Relaxed point defects in Ba3BO3Bi (P63/mmc)

Each is one defect in a periodic cell, named by the atoms that it adds and removes. Nearby atoms may have rearranged, and its site needn't be the most stable one. Unless it was free, the lattice is the bulk crystal's, which may come from another functional.

One interstitial H atom (B6Ba18Bi6HO18, charge +1), loosely relaxed in r2SCAN:
49
Lattice="8.413 4.8573 0 0 9.7145 0 0 0 14.8516" pbc="T T T"
Bi 2.8 4.855 0.002
Bi 0.001 9.71 0
Bi 5.614 9.704 0.004
Ba 2.816 1.629 1.618
Ba 0.008 6.462 1.628
Ba 5.611 6.489 1.628
Ba 0.01 0.013 3.632
O 1.217 2.532 3.701
B 0.013 3.231 3.697
O 0.021 4.625 3.695
O 5.64 4.637 3.749
Ba 2.823 4.845 3.66
O 1.607 7.403 3.7
O 4.021 7.409 3.695
O 7.221 7.395 3.7
B 2.811 8.101 3.696
O 2.807 9.493 3.696
Ba 5.63 9.733 3.658
O 4.426 12.262 3.699
O 6.842 12.268 3.747
B 5.633 12.959 3.732
Ba 2.853 1.648 5.7
Ba 0.04 6.379 5.718
Ba 5.556 6.557 5.722
Bi 2.831 4.839 7.42
Bi 5.614 9.739 7.419
Bi 8.336 14.518 7.427
H 1.389 0.83 8.074
Ba 2.845 8.059 9.127
Ba 8.406 8.152 9.128
Ba 5.54 12.907 9.17
B 2.783 1.607 11.143
O 1.578 2.302 11.133
B 5.599 6.468 11.149
O 1.192 7.172 11.146
O 4.391 7.164 11.139
O 6.806 7.161 11.144
O 2.781 9.931 11.132
O 8.4 9.938 11.142
O 3.991 2.306 11.163
Ba 2.784 4.849 11.189
O 5.601 5.076 11.164
Ba 5.6 9.703 11.188
B 8.4 11.332 11.151
O 7.195 12.029 11.163
Ba 8.405 14.549 11.214
Ba 0.002 3.251 13.221
Ba 2.808 8.09 13.218
Ba 5.601 12.943 13.235

One interstitial H atom (B6Ba18Bi6HO18, charge -1), relaxed in r2SCAN:
49
Lattice="8.413 4.8573 0 0 9.7145 0 0 0 14.8516" pbc="T T T"
H 5.552 3.246 1.122
Ba 3.072 1.774 1.579
Ba 5.594 6.153 1.585
Ba 8.18 11.45 1.612
Ba 0.073 9.751 3.649
O 1.221 2.552 3.699
B 0.001 3.227 3.689
Ba 2.733 4.88 3.678
O 1.584 7.401 3.691
O 3.997 7.358 3.698
O 7.219 7.366 3.694
B 2.803 8.078 3.689
O 2.829 9.472 3.696
O 8.39 9.479 3.692
Ba 5.601 9.613 3.655
O 5.608 4.614 3.806
O 4.403 12.241 3.809
O 6.812 12.243 3.791
B 5.607 12.938 3.777
Ba 5.608 6.439 5.753
Ba 2.82 11.329 5.753
Ba 8.377 11.339 5.753
Bi 2.793 4.845 7.428
Bi 5.602 9.698 7.428
Bi 8.409 14.56 7.428
Ba 2.795 8.079 9.076
Ba 8.406 8.082 9.075
Ba 5.602 12.936 9.137
O 1.588 2.303 11.11
B 5.594 6.459 11.134
O 1.187 7.161 11.107
O 4.389 7.155 11.111
O 6.799 7.155 11.111
O 2.794 9.931 11.113
O 8.394 9.929 11.108
B 2.795 11.323 11.134
B 8.396 11.322 11.132
Ba 2.791 4.842 11.171
O 5.593 5.067 11.177
Ba 5.603 9.708 11.172
O 3.999 12.019 11.175
O 7.19 12.018 11.175
Ba 8.4 14.55 11.172
Ba 2.796 8.083 13.206
Ba 8.404 8.079 13.207
Ba 5.604 12.937 13.332
Bi 2.611 4.949 14.796
Bi 5.598 9.498 14.82
Bi 0.165 9.802 14.828

One interstitial H atom (B6Ba18Bi6HO18, atomic moments summing to 0.5 μB), loosely relaxed in r2SCAN:
49
Lattice="8.413 4.8573 0 0 9.7145 0 0 0 14.8516" pbc="T T T"
Ba 5.603 6.473 1.644
Ba 8.404 11.32 1.642
Ba 2.795 1.615 1.668
O 1.202 2.529 3.727
O 5.602 4.62 3.688
Ba 2.798 4.83 3.706
Ba 8.398 4.858 3.681
O 1.592 7.391 3.701
O 4.002 7.392 3.697
O 7.201 7.388 3.701
B 2.796 8.089 3.707
B 8.408 8.081 3.709
O 2.799 9.481 3.723
O 8.411 9.474 3.7
Ba 5.604 9.716 3.709
O 4.397 12.244 3.735
O 6.809 12.246 3.69
B 5.603 12.943 3.706
Ba 0.001 6.427 5.747
Ba 5.573 6.496 5.745
Ba 2.782 1.609 5.817
Bi 2.806 4.899 7.422
Bi 5.651 9.689 7.418
Bi 8.289 14.496 7.367
H 1.652 0.966 8.297
Ba 0.074 3.184 9.074
Ba 2.795 8.189 9.075
Ba 5.553 12.914 9.094
O 4.007 2.315 11.143
Ba 2.8 4.878 11.125
O 0.004 5.086 11.123
O 5.602 5.081 11.128
B 5.608 6.474 11.123
O 1.201 7.182 11.122
O 4.406 7.178 11.12
O 6.819 7.164 11.125
Ba 5.629 9.704 11.129
B 8.411 11.336 11.123
O 7.202 12.028 11.129
B 2.802 1.618 11.175
O 1.599 2.317 11.195
O 2.805 9.941 11.198
Ba 8.41 14.56 11.151
Ba 0.012 3.243 13.205
Ba 2.813 8.096 13.199
Ba 5.597 12.941 13.192
Bi 2.799 4.848 14.848
Bi 5.604 9.712 14.849
Bi 8.41 14.567 14.841
